Relaxed point defects in CdHg2MgTe4 (I-42m)

Each is one defect in a periodic cell, named by the atoms that it adds and removes. Nearby atoms may have rearranged, and its site needn't be the most stable one. Unless it was free, the lattice is the bulk crystal's, which may come from another functional.

Hg in place of one Te atom (Cd6Hg13Mg6Te23, charge -4), loosely relaxed in r2SCAN+rVV10:
48
Lattice="3.2568 -9.7704 -6.4762 3.2568 9.7704 -6.4762 9.7704 -3.2568 6.4762" pbc="T T T"
Cd 6.478 -0.02 -12.848
Hg 6.591 -3.12 -9.884
Hg 8.595 -0.17 -8.283
Te 8.201 -4.842 -8.196
Te 4.825 -1.6 -8.187
Te 11.447 -1.435 -8.193
Te 5.118 4.872 -8.154
Hg 6.884 2.537 -7.328
Cd 9.843 -3.11 -6.607
Cd 3.377 3.342 -6.571
Mg 6.613 -6.389 -6.478
Mg 6.487 -0.089 -6.53
Mg 13.11 -0.096 -6.441
Mg 6.523 6.463 -6.374
Te 8.409 4.76 -5.137
Te 4.899 -4.762 -5.007
Te 11.441 -4.834 -4.969
Te 11.472 1.707 -5.041
Te 8.063 -8.188 -4.92
Te 4.848 1.54 -4.851
Te 8.127 -1.622 -4.837
Te 14.88 -1.4 -4.778
Te 5.093 8.278 -4.839
Hg 5.036 -7.525 -3.52
Hg 6.619 3.384 -3.472
Hg 9.659 -6.446 -3.432
Hg 13.146 -3.09 -3.449
Hg 9.892 0.093 -3.388
Hg 9.598 6.481 -3.262
Hg 6.507 -3.314 -3.205
Hg 13.078 3.158 -3.205
Hg 3.211 0.054 -3.111
Te 11.293 -8.105 -1.658
Te 11.443 -1.588 -1.659
Te 8.205 1.697 -1.699
Te 8.189 -4.888 -1.555
Te 11.411 4.915 -1.611
Te 4.876 -1.66 -1.535
Te 1.601 1.743 -1.498
Cd 6.503 -7.275 -0.801
Cd 12.945 -6.439 -0.071
Mg 9.81 -3.19 -0.058
Mg 9.803 3.293 -0.061
Cd 6.551 0.102 -0.04
Te 11.399 1.655 1.545
Te 11.363 -4.789 1.606
Te 8.165 -1.634 1.551
Hg 9.734 0.028 3.237

Hg in place of one Te atom (Cd6Hg13Mg6Te23, charge -1, atomic moments summing to 0.6 μB), relaxed in r2SCAN+rVV10:
48
Lattice="3.2568 -9.7704 -6.4762 3.2568 9.7704 -6.4762 9.7704 -3.2568 6.4762" pbc="T T T"
Hg 6.559 -3.181 -9.925
Hg 8.644 -0.18 -8.56
Hg 6.173 2.083 -8.562
Te 8.115 -4.876 -8.165
Te 11.349 -1.535 -8.173
Te 5.036 4.907 -8.165
Te 4.819 -1.739 -8.15
Mg 6.453 -0.024 -6.692
Cd 9.823 -3.269 -6.568
Cd 3.313 3.38 -6.551
Mg 13.021 -0.083 -6.502
Mg 6.594 -6.46 -6.438
Cd 3.283 -3.39 -6.446
Te 11.402 -4.952 -4.953
Te 8.115 -1.563 -5.021
Te 4.923 1.605 -4.98
Te 8.144 4.899 -4.958
Te 14.775 -1.523 -4.886
Te 11.418 1.62 -4.948
Te 7.925 -8.259 -4.773
Te 4.831 -5.067 -4.783
Te 5.04 8.275 -4.847
Hg 13.128 -3.288 -3.455
Hg 9.669 -6.597 -3.385
Hg 6.469 -3.259 -3.42
Hg 9.738 -0.021 -3.277
Hg 6.506 3.239 -3.284
Hg 3.312 0.038 -3.229
Hg 5.832 -7.004 -2.462
Te 8.42 -4.596 -1.714
Te 11.528 -1.586 -1.724
Te 11.418 4.903 -1.662
Te 11.316 -8.158 -1.604
Te 4.925 -1.643 -1.619
Te 8.151 1.645 -1.619
Te 1.698 1.689 -1.601
Mg 9.802 3.279 -0.084
Cd 6.861 -6.187 0.012
Mg 3.246 -3.201 -0.023
Mg 9.966 -3.089 -0.002
Cd 0.042 0.002 -0.009
Cd 6.434 0.095 0.035
Te 8.185 -1.592 1.535
Te 11.353 1.64 1.543
Te 11.458 -4.847 1.558
Hg 9.835 -6.522 3.185
Hg 6.503 -3.195 3.174
Hg 9.757 0.016 3.278

Hg in place of one Te atom (Cd6Hg13Mg6Te23, charge -3, atomic moments summing to 0.5 μB), relaxed in r2SCAN+rVV10:
48
Lattice="3.2568 -9.7704 -6.4762 3.2568 9.7704 -6.4762 9.7704 -3.2568 6.4762" pbc="T T T"
Hg 6.577 -3.098 -9.934
Hg 8.44 -0.234 -8.496
Te 8.154 -4.819 -8.207
Te 4.81 -1.64 -8.189
Te 5.074 4.789 -8.249
Te 11.372 -1.383 -8.142
Hg 6.965 2.54 -7.342
Cd 9.854 -3.17 -6.602
Mg 6.463 -0.069 -6.575
Cd 3.34 3.341 -6.589
Mg 6.597 -6.417 -6.531
Mg 6.421 6.466 -6.515
Cd 16.216 -3.22 -6.398
Mg 13.142 -0.143 -6.423
Te 8.079 -8.221 -5.002
Te 11.433 -4.866 -4.955
Te 11.427 1.622 -5.031
Te 8.236 4.944 -4.966
Te 4.804 -4.995 -4.94
Te 8.101 -1.628 -4.919
Te 4.813 1.53 -4.886
Te 5.066 8.279 -4.935
Te 14.932 -1.388 -4.704
Hg 13.157 -3.116 -3.484
Hg 9.68 -6.552 -3.431
Hg 6.435 -3.347 -3.38
Hg 6.516 3.3 -3.415
Hg 9.81 0.027 -3.349
Hg 3.196 -0.013 -3.164
Hg 13.046 3.175 -3.219
Hg 9.68 6.631 -3.157
Hg 5.816 -7.279 -3.011
Te 8.263 -4.781 -1.658
Te 11.443 -1.61 -1.687
Te 8.175 1.68 -1.705
Te 11.304 -8.155 -1.65
Te 4.872 -1.718 -1.614
Te 1.618 1.701 -1.562
Te 11.394 4.913 -1.624
Cd 6.505 -6.585 -0.238
Cd 13.013 -6.544 -0.062
Cd 6.549 0.005 -0.099
Mg 9.78 3.285 -0.076
Mg 9.859 -3.19 -0.045
Te 8.183 -1.645 1.538
Te 11.387 1.658 1.518
Te 11.38 -4.865 1.555
Hg 9.758 0.029 3.218

Cd in place of one Te atom (Cd7Hg12Mg6Te23, charge -2), relaxed in r2SCAN+rVV10:
48
Lattice="3.2568 -9.7704 -6.4762 3.2568 9.7704 -6.4762 9.7704 -3.2568 6.4762" pbc="T T T"
Hg 6.522 -3.169 -9.877
Cd 7.298 0.578 -9.197
Hg 7.438 3.395 -8.336
Te 8.047 -4.897 -8.121
Te 4.749 -1.775 -8.076
Te 11.426 -1.7 -8.092
Te 4.842 4.948 -8.101
Mg 6.399 -0.033 -6.625
Mg 6.494 -6.524 -6.47
Cd 9.757 -3.287 -6.531
Mg 6.396 6.535 -6.463
Mg 13.024 -0.212 -6.399
Te 8.099 -1.535 -5.004
Te 4.899 1.612 -4.956
Te 11.357 1.625 -5.002
Te 8.131 4.853 -4.979
Te 7.98 -8.263 -4.901
Te 11.417 -4.925 -4.919
Te 4.767 -5.124 -4.808
Te 14.876 -1.515 -4.755
Te 4.999 8.298 -4.8
Hg 6.432 -3.299 -3.513
Hg 9.651 -6.575 -3.432
Hg 13.145 -3.239 -3.394
Hg 3.252 -0.044 -3.286
Hg 9.78 0.04 -3.273
Hg 12.972 3.197 -3.314
Hg 6.5 3.307 -3.263
Hg 9.707 6.473 -3.311
Hg 6.838 -8.766 -1.971
Te 8.265 -4.712 -1.761
Te 4.85 -1.726 -1.651
Te 11.439 -1.632 -1.685
Te 11.194 -8.235 -1.602
Te 1.63 1.62 -1.636
Te 8.123 1.634 -1.618
Te 11.361 4.85 -1.643
Cd 6.543 -6.469 -0.356
Mg 9.84 -3.21 -0.059
Cd 12.964 -6.749 0.018
Cd 6.427 -0.007 -0.043
Cd 13 0.07 -0.036
Mg 9.768 3.249 -0.048
Cd 12.976 6.467 -0.018
Te 11.374 -4.91 1.522
Te 8.14 -1.668 1.519
Te 11.299 1.62 1.607
Hg 9.658 -0.028 3.281

Cd in place of one Te atom (Cd7Hg12Mg6Te23, charge -4), relaxed in r2SCAN+rVV10:
48
Lattice="3.2568 -9.7704 -6.4762 3.2568 9.7704 -6.4762 9.7704 -3.2568 6.4762" pbc="T T T"
Hg 6.59 -3.093 -9.854
Cd 7.11 1.02 -9.092
Te 8.111 -4.865 -8.157
Te 4.856 -1.622 -8.069
Te 11.377 -1.583 -8.138
Te 4.932 4.86 -8.098
Mg 6.527 -6.496 -6.566
Cd 9.804 -3.238 -6.543
Cd 16.242 -3.316 -6.423
Mg 12.98 -0.108 -6.447
Mg 6.478 0.071 -6.443
Cd 8.6 1.913 -6.361
Mg 6.409 6.497 -6.412
Te 8.152 -8.149 -5.065
Te 11.356 1.699 -5.05
Te 8.246 4.78 -5.095
Te 4.848 -4.972 -5.014
Te 11.453 -4.879 -4.909
Te 8.098 -1.654 -4.898
Te 14.825 -1.438 -4.847
Te 4.778 1.608 -4.827
Te 5.064 8.324 -4.797
Hg 9.629 -6.43 -3.353
Hg 13.18 -3.157 -3.385
Hg 9.907 -0.004 -3.369
Hg 6.558 3.372 -3.37
Hg 6.634 -3.498 -3.34
Hg 9.555 6.431 -3.276
Hg 3.198 -0.13 -3.224
Hg 12.957 3.068 -3.204
Hg 6.763 -8.588 -2.315
Hg 4.709 -5.997 -2.016
Te 11.248 -8.201 -1.663
Te 8.208 1.641 -1.714
Te 4.876 -1.783 -1.644
Te 11.441 -1.651 -1.63
Te 1.599 1.613 -1.618
Te 11.37 4.885 -1.625
Te 8.118 -5.006 -1.479
Cd 12.965 -6.589 -0.089
Mg 9.78 -3.284 -0.112
Cd 6.536 -0.027 -0.142
Mg 9.764 3.264 -0.063
Cd 13.018 0.094 -0.009
Te 11.315 -4.936 1.541
Te 8.133 -1.713 1.517
Te 11.328 1.687 1.624
Hg 9.674 -0.047 3.213

Cd in place of one Te atom (Cd7Hg12Mg6Te23, charge -1, atomic moments summing to 0.6 μB), loosely relaxed in r2SCAN+rVV10:
48
Lattice="3.2568 -9.7704 -6.4762 3.2568 9.7704 -6.4762 9.7704 -3.2568 6.4762" pbc="T T T"
Hg 6.505 -3.262 -9.87
Cd 7.177 0.45 -9.311
Hg 7.307 3.161 -8.462
Te 11.353 -1.62 -8.196
Te 8.069 -4.917 -8.121
Te 4.77 -1.772 -8.092
Te 4.95 4.947 -8.064
Cd 9.771 -3.257 -6.574
Mg 6.38 -0.046 -6.598
Mg 12.991 -0.186 -6.462
Mg 6.506 -6.508 -6.428
Mg 6.471 6.585 -6.437
Te 8.113 -1.533 -5.018
Te 4.889 1.604 -4.955
Te 11.382 1.622 -4.978
Te 8.123 4.836 -4.984
Te 11.401 -4.911 -4.95
Te 7.979 -8.24 -4.839
Te 14.818 -1.523 -4.813
Te 4.935 8.28 -4.8
Te 4.785 -5.12 -4.729
Hg 6.461 -3.264 -3.474
Hg 9.668 -6.53 -3.397
Hg 13.113 -3.246 -3.41
Hg 9.78 0.029 -3.275
Hg 6.494 3.25 -3.265
Hg 3.247 -0.011 -3.234
Hg 6.816 -8.649 -1.974
Te 8.245 -4.703 -1.718
Te 11.447 -1.636 -1.691
Te 11.362 4.816 -1.669
Te 11.232 -8.199 -1.599
Te 4.878 -1.68 -1.633
Te 1.635 1.649 -1.604
Te 8.12 1.615 -1.614
Cd 6.527 -6.45 -0.285
Cd 13.033 0.051 -0.066
Mg 9.748 3.239 -0.052
Cd 12.954 6.471 -0.059
Mg 9.853 -3.201 -0.043
Cd 6.435 0.01 0.013
Cd 12.979 -6.74 0.074
Te 11.407 -4.884 1.549
Te 8.162 -1.656 1.538
Te 11.309 1.594 1.556
Hg 9.776 -6.578 3.146
Hg 6.486 -3.282 3.157
Hg 9.686 -0.004 3.286

Cd in place of one Te atom (Cd7Hg12Mg6Te23, charge -3, atomic moments summing to 0.5 μB), relaxed in r2SCAN+rVV10:
48
Lattice="3.2568 -9.7704 -6.4762 3.2568 9.7704 -6.4762 9.7704 -3.2568 6.4762" pbc="T T T"
Hg 6.55 -3.111 -9.847
Cd 7.114 1.05 -9.01
Te 8.086 -4.846 -8.116
Te 11.428 -1.607 -8.119
Te 4.832 4.929 -8.114
Te 4.856 -1.633 -8.038
Cd 8.821 2.113 -6.692
Mg 6.523 -6.535 -6.565
Cd 9.796 -3.224 -6.527
Cd 3.273 3.304 -6.467
Mg 13.04 -0.135 -6.409
Mg 6.506 0.064 -6.438
Mg 6.354 6.504 -6.395
Te 8.221 -8.123 -5.083
Te 11.311 1.643 -5.08
Te 8.161 4.729 -5.092
Te 4.903 -4.935 -5.027
Te 11.463 -4.868 -4.907
Te 8.143 -1.588 -4.891
Te 14.892 -1.47 -4.774
Te 4.842 1.599 -4.819
Te 5.045 8.342 -4.74
Hg 13.181 -3.183 -3.357
Hg 9.679 -6.402 -3.323
Hg 6.653 -3.431 -3.336
Hg 9.915 0.026 -3.273
Hg 12.874 3.161 -3.258
Hg 6.532 3.384 -3.266
Hg 9.54 6.415 -3.335
Hg 3.214 -0.13 -3.244
Hg 6.837 -8.706 -2.497
Hg 4.506 -5.868 -2.141
Te 8.177 1.624 -1.664
Te 11.257 -8.214 -1.645
Te 4.845 -1.807 -1.638
Te 11.445 -1.672 -1.611
Te 1.603 1.582 -1.623
Te 11.31 4.884 -1.617
Te 8.087 -5.007 -1.5
Cd 12.953 -6.594 -0.076
Mg 9.763 -3.31 -0.121
Cd 6.533 -0.108 -0.129
Mg 9.76 3.227 -0.028
Cd 12.985 6.425 0.039
Te 11.311 -4.936 1.542
Te 8.139 -1.748 1.534
Te 11.338 1.645 1.634
Hg 9.675 -0.061 3.23

One interstitial Mg atom (Cd12Hg24Mg13Te48, charge +2), relaxed in r2SCAN+rVV10:
97
Lattice="-9.7704 -9.7704 -6.4762 9.7704 -9.7704 -6.4762 6.5136 -6.5136 12.9524" pbc="T T T"
Te -1.642 -17.887 -11.361
Hg -0.051 -16.286 -9.666
Te 1.598 -17.95 -8.088
Te -1.631 -14.618 -8.067
Te 4.881 -14.602 -8.08
Mg -0.016 -19.52 -6.476
Cd -3.245 -16.283 -6.467
Cd 3.154 -16.274 -6.477
Mg -6.49 -13.041 -6.488
Mg -0.021 -13.034 -6.477
Mg 6.505 -12.928 -6.472
Te 4.886 -17.96 -4.882
Te -4.889 -14.634 -4.888
Te 1.598 -14.603 -4.86
Te 8.142 -14.604 -4.878
Te -8.116 -11.4 -4.945
Te -1.664 -11.436 -4.898
Te 4.88 -11.386 -4.869
Te -4.924 -8.14 -4.898
Te 1.639 -8.053 -4.89
Hg 0.235 -9.993 -3.489
Hg -3.254 -6.509 -3.364
Hg -0.048 -16.264 -3.284
Hg -6.529 -9.787 -3.258
Hg 6.499 -9.73 -3.257
Hg -3.265 -13.064 -3.201
Hg 3.243 -12.989 -3.212
Hg 3.324 -6.463 -3.223
Hg 6.515 -16.288 -3.114
Hg 3.02 -19.769 -2.997
Hg 10.006 -12.783 -2.997
Te 4.927 -21.213 -1.595
Te 8.188 -17.929 -1.584
Te 1.624 -17.829 -1.591
Te -1.647 -14.685 -1.58
Te 4.85 -14.65 -1.576
Te -4.893 -11.398 -1.615
Te 8.11 -11.355 -1.565
Te -1.626 -8.189 -1.602
Te 4.873 -8.145 -1.584
Te 1.661 -4.841 -1.618
Te 1.641 -11.381 -1.532
Cd 6.494 -26.019 -0.026
Mg 3.28 -22.782 0.004
Cd 0.005 -19.515 -0.004
Cd 6.519 -19.537 0.02
Mg 3.283 -16.29 0.025
Mg 9.77 -16.287 0.006
Cd -6.479 -13.059 -0.001
Cd -0.019 -13.058 0.022
Cd 6.52 -13.054 0.04
Mg -3.261 -9.865 -0.011
Mg 3.279 -9.748 0.009
Mg -3.256 -6.511 -0.004
Cd 0.105 -6.511 -0.003
Te 11.376 -11.4 1.535
Te 1.666 -21.159 1.569
Te 8.135 -21.236 1.594
Te -1.634 -17.877 1.587
Te 4.893 -17.888 1.608
Te 11.438 -17.869 1.572
Te 1.654 -14.681 1.588
Te 8.175 -14.689 1.605
Te -1.636 -11.397 1.598
Te 4.871 -11.379 1.582
Te 1.665 -8.175 1.612
Te 8.147 -8.174 1.598
Hg 9.534 -19.297 3.002
Hg 3.245 -19.511 3.233
Hg 0.01 -16.28 3.234
Hg -3.223 -13.077 3.207
Hg 3.257 -13.027 3.213
Hg 9.754 -12.996 3.22
Hg 0.017 -9.802 3.235
Hg 6.507 -9.79 3.242
Hg 3.311 -6.529 3.218
Hg 6.518 -16.272 3.261
Hg 13.03 -16.235 3.273
Te 1.608 -17.92 4.888
Te 8.124 -17.898 4.944
Te -1.591 -14.637 4.886
Te 4.899 -14.616 4.873
Te 11.421 -14.583 4.873
Te 1.622 -11.429 4.876
Te 8.136 -11.402 4.887
Te 4.913 -8.134 4.884
Te 1.642 -4.944 4.894
Cd 3.256 -16.258 6.447
Mg 6.509 -13.012 6.448
Cd 3.266 -9.792 6.45
Cd 9.805 -16.216 6.479
Mg 0.013 -13.018 6.461
Mg 6.514 -6.53 6.47
Te 4.933 -11.387 8.061
Te 4.916 -4.922 8.064
Hg 6.534 -9.724 9.705
Te 4.873 -8.136 11.346

One Mg vacancy (Cd12Hg24Mg11Te48, charge -2), relaxed in r2SCAN+rVV10:
95
Lattice="-9.7704 -9.7704 -6.4762 9.7704 -9.7704 -6.4762 6.5136 -6.5136 12.9524" pbc="T T T"
Hg 0.146 -16.395 -9.609
Te -1.584 -14.671 -8.061
Te 4.892 -14.651 -8.053
Te 1.424 -18.101 -7.846
Cd 3.179 -16.357 -6.556
Mg 0.008 -13.047 -6.47
Mg 6.505 -13.034 -6.457
Cd -3.258 -9.758 -6.464
Cd 3.187 -22.723 -6.393
Cd -3.171 -16.352 -6.381
Mg -6.52 -13.008 -6.434
Cd 9.772 -9.776 -6.42
Te 1.439 -20.967 -5.107
Te -1.415 -18.111 -5.108
Te 4.866 -17.95 -4.884
Te 1.591 -14.678 -4.881
Te -4.881 -14.647 -4.889
Te -1.605 -11.416 -4.879
Te 4.927 -11.399 -4.857
Te -4.925 -8.133 -4.861
Te 1.621 -8.103 -4.886
Te 8.129 -14.61 -4.844
Te 8.13 -8.135 -4.827
Hg 3.153 -19.705 -3.342
Hg -0.152 -16.405 -3.336
Hg 6.468 -16.296 -3.268
Hg 3.247 -13.066 -3.278
Hg -3.291 -12.998 -3.208
Hg 0.008 -9.755 -3.239
Hg -3.263 -6.502 -3.247
Hg 3.301 -6.528 -3.202
Hg 9.633 -12.901 -3.108
Hg 6.638 -9.915 -3.107
Hg -6.648 -9.624 -3.122
Te 4.847 -21.192 -1.594
Te 1.658 -17.896 -1.649
Te 8.151 -17.892 -1.594
Te -1.644 -14.689 -1.613
Te 4.88 -14.656 -1.58
Te -4.906 -11.36 -1.592
Te 1.661 -11.38 -1.602
Te 4.912 -8.169 -1.579
Te -1.645 -8.146 -1.582
Te 1.66 -4.858 -1.579
Te 8.35 -11.196 -1.355
Cd 0.022 -19.546 -0.058
Cd 6.593 -12.957 -0.089
Cd 6.506 -19.553 0.002
Mg 3.251 -16.309 -0.041
Mg 9.769 -16.268 -0.005
Cd 0.003 -13.038 -0.023
Mg -3.284 -9.766 -0.002
Mg 3.281 -9.768 -0.004
Cd -0.007 -6.487 0.027
Te 1.654 -21.184 1.588
Te 8.154 -21.202 1.605
Te -1.634 -17.901 1.577
Te 4.864 -17.89 1.598
Te 11.389 -17.896 1.586
Te -4.875 -14.662 1.586
Te 1.662 -14.681 1.579
Te 8.181 -14.642 1.589
Te -1.648 -11.387 1.582
Te 4.909 -11.364 1.582
Te 1.66 -8.154 1.594
Te 1.649 -1.651 1.647
Hg 9.909 -12.899 3.116
Hg 6.634 -9.619 3.115
Hg 9.774 -19.542 3.241
Hg 0.012 -16.288 3.233
Hg 6.544 -16.261 3.21
Hg 3.295 -13.007 3.195
Hg -0.003 -9.763 3.233
Hg 3.288 -19.574 3.269
Hg 13.026 -16.268 3.253
Hg -3.258 -13.034 3.252
Hg 3.246 -6.471 3.268
Te 8.129 -11.407 4.827
Te 1.614 -17.936 4.892
Te 8.129 -17.924 4.895
Te -1.605 -14.65 4.895
Te 4.908 -14.635 4.884
Te 11.408 -14.604 4.868
Te 1.619 -11.425 4.873
Te 4.928 -8.128 4.856
Te 1.597 -4.869 4.891
Mg 6.549 -13.002 6.439
Cd 9.799 -16.274 6.481
Mg 13.053 -13.064 6.507
Mg 0.009 -13.024 6.481
Cd 3.276 -9.763 6.455
Mg 6.509 -6.508 6.471
Te 4.918 -11.417 8.059
Hg 6.523 -9.761 9.723
Te 4.866 -8.161 11.373

One Cd vacancy (Cd11Hg24Mg12Te48, charge -2), relaxed in r2SCAN+rVV10:
95
Lattice="-9.7704 -9.7704 -6.4762 9.7704 -9.7704 -6.4762 6.5136 -6.5136 12.9524" pbc="T T T"
Te -1.454 -18.073 -11.607
Hg -0.162 -16.395 -9.837
Te 1.602 -17.938 -8.135
Te -1.596 -14.648 -8.096
Te 4.916 -14.621 -8.06
Mg 0.02 -19.547 -6.524
Cd -3.255 -16.28 -6.492
Cd 3.241 -16.318 -6.529
Mg 0.003 -13.038 -6.492
Mg 6.581 -12.968 -6.547
Cd 3.288 -9.771 -6.472
Mg -6.565 -12.973 -6.4
Te -8.293 -11.239 -5.128
Te 1.615 -21.15 -4.89
Te -1.595 -17.937 -4.898
Te 4.898 -17.93 -4.881
Te 1.622 -14.646 -4.895
Te 8.139 -14.613 -4.887
Te -1.612 -11.422 -4.894
Te 4.953 -11.4 -4.883
Te -4.946 -8.138 -4.882
Te 1.619 -8.122 -4.879
Hg 9.928 -12.914 -3.376
Hg -6.627 -9.939 -3.351
Hg 6.65 -9.611 -3.359
Hg 6.535 -16.262 -3.263
Hg 3.297 -13.011 -3.281
Hg -3.298 -6.525 -3.269
Hg 3.283 -19.572 -3.209
Hg 0.01 -16.287 -3.235
Hg -3.26 -13.027 -3.224
Hg -0.007 -9.767 -3.237
Hg 3.249 -6.479 -3.206
Te 8.185 -11.371 -1.658
Te 4.886 -21.22 -1.585
Te 1.653 -17.897 -1.578
Te 8.166 -17.888 -1.586
Te -1.646 -14.684 -1.578
Te 4.87 -14.672 -1.585
Te -4.892 -11.382 -1.599
Te 1.657 -11.392 -1.602
Te -1.661 -8.163 -1.589
Te 4.892 -8.175 -1.62
Te 1.639 -4.834 -1.587
Cd 6.52 -19.562 0.004
Mg 3.254 -16.271 0.017
Mg 9.795 -16.278 0.004
Cd 0.011 -13.026 0.012
Cd 6.564 -12.998 -0.047
Mg -3.27 -9.787 0.002
Mg 3.278 -9.771 -0.019
Cd 0 -6.497 -0.01
Mg 3.324 -22.854 0.08
Cd -0.015 -19.513 0.053
Te 1.666 -21.194 1.594
Te 8.151 -21.222 1.593
Te 4.872 -17.891 1.599
Te 11.404 -17.872 1.621
Te 1.625 -14.69 1.625
Te 8.175 -14.657 1.592
Te -1.664 -11.399 1.605
Te 4.885 -11.385 1.581
Te 1.658 -8.165 1.581
Te 4.866 -4.867 1.594
Hg 9.761 -19.57 3.205
Hg 6.522 -16.269 3.24
Hg 3.252 -13.019 3.229
Hg -0.002 -9.771 3.23
Hg 6.525 -9.764 3.242
Hg 3.223 -19.51 3.273
Hg 9.811 -13.037 3.275
Hg 3.252 -6.507 3.258
Hg 13.148 -16.441 3.38
Hg -0.143 -16.128 3.364
Hg -3.104 -13.14 3.356
Te 1.567 -17.911 4.887
Te 8.136 -17.927 4.884
Te 4.905 -14.623 4.897
Te 11.459 -14.646 4.895
Te 1.604 -11.419 4.891
Te 8.133 -11.41 4.9
Te 4.909 -8.127 4.898
Te 1.598 -4.877 4.87
Te -1.799 -14.808 5.129
Mg -0.061 -13.085 6.401
Cd 3.222 -16.277 6.474
Mg 6.51 -13.007 6.503
Cd 3.254 -9.778 6.504
Mg 6.513 -6.518 6.53
Cd 3.29 -3.302 6.512
Te 4.921 -11.394 8.113
Te 8.113 -8.122 8.134
Te 4.915 -4.92 8.136
Hg 6.357 -9.644 9.864
Te 5.054 -7.967 11.624

One Hg vacancy (Cd12Hg23Mg12Te48, charge -2), relaxed in r2SCAN+rVV10:
95
Lattice="-9.7704 -9.7704 -6.4762 9.7704 -9.7704 -6.4762 6.5136 -6.5136 12.9524" pbc="T T T"
Te -1.409 -17.656 -11.197
Te 1.38 -17.717 -8.229
Te -1.353 -14.865 -8.229
Te 4.848 -14.626 -8.062
Mg 0.098 -19.482 -6.558
Cd 3.176 -16.399 -6.576
Cd -3.156 -16.169 -6.573
Mg -0.075 -13.093 -6.563
Mg -6.513 -13.006 -6.468
Mg 6.496 -13.043 -6.489
Cd -3.286 -9.757 -6.454
Cd 3.252 -9.81 -6.496
Cd 9.676 -9.684 -6.378
Te 1.621 -21.143 -4.904
Te -1.591 -17.925 -4.939
Te 4.891 -17.931 -4.91
Te -4.878 -14.64 -4.912
Te 1.629 -14.627 -4.938
Te 8.135 -14.631 -4.878
Te -8.1 -11.366 -4.889
Te -1.599 -11.429 -4.913
Te 4.95 -11.383 -4.871
Te -4.966 -8.144 -4.865
Te 1.637 -8.122 -4.883
Hg 6.649 -9.596 -3.42
Hg 0.022 -16.278 -3.298
Hg 3.274 -13.036 -3.285
Hg 9.774 -12.941 -3.252
Hg -0.004 -9.77 -3.254
Hg 3.295 -19.574 -3.227
Hg 6.513 -16.303 -3.245
Hg -3.271 -13.001 -3.248
Hg -3.351 -6.509 -3.238
Hg 3.351 -6.52 -3.24
Hg -6.677 -9.647 -3.062
Te 1.657 -17.892 -1.603
Te 8.156 -17.91 -1.571
Te -1.648 -14.674 -1.611
Te 4.882 -14.67 -1.585
Te 1.663 -11.379 -1.602
Te -4.885 -11.347 -1.613
Te 8.156 -11.314 -1.614
Te -1.66 -8.154 -1.61
Te 4.937 -8.163 -1.583
Te 1.674 -4.876 -1.601
Te 4.875 -21.194 -1.545
Cd 0.045 -19.561 0.029
Mg -3.247 -16.284 -0.001
Mg 3.29 -16.309 0.015
Mg 9.788 -16.286 -0.005
Cd -6.488 -13.024 -0.008
Cd 0.006 -13.029 -0.005
Cd 6.564 -13.009 -0.016
Mg -3.252 -9.778 -0.004
Mg 3.287 -9.754 -0.02
Cd -0.002 -6.508 -0.015
Cd 6.631 -19.633 0.094
Te 1.733 -21.17 1.619
Te 4.871 -17.961 1.592
Te -1.634 -17.897 1.596
Te 11.35 -17.925 1.61
Te 1.66 -14.681 1.596
Te 8.168 -14.69 1.604
Te -1.65 -11.39 1.601
Te 4.877 -11.384 1.595
Te 1.656 -8.157 1.586
Te 7.948 -21.426 1.753
Hg 9.645 -19.709 3.064
Hg 6.518 -16.371 3.233
Hg 13.007 -16.305 3.241
Hg 9.798 -13.034 3.235
Hg 0.005 -9.763 3.248
Hg 6.562 -9.745 3.207
Hg 3.268 -6.485 3.235
Hg 0.009 -16.281 3.283
Hg -3.255 -13.036 3.295
Hg 3.265 -13.028 3.267
Hg 3.44 -19.67 3.435
Te 1.652 -17.963 4.871
Te 8.148 -17.997 4.863
Te 4.922 -14.665 4.888
Te -1.597 -14.645 4.927
Te 11.439 -14.634 4.91
Te 1.597 -11.419 4.91
Te 8.137 -11.415 4.891
Te 4.91 -8.125 4.877
Te 1.606 -4.883 4.873
Mg 6.515 -13.03 6.485
Cd 3.258 -9.76 6.489
Mg 13.107 -13.116 6.562
Mg -0.064 -12.948 6.56
Te 4.895 -11.424 8.089
Te 4.909 -4.912 8.078
Hg 6.509 -9.76 9.739
Te 4.873 -8.142 11.392
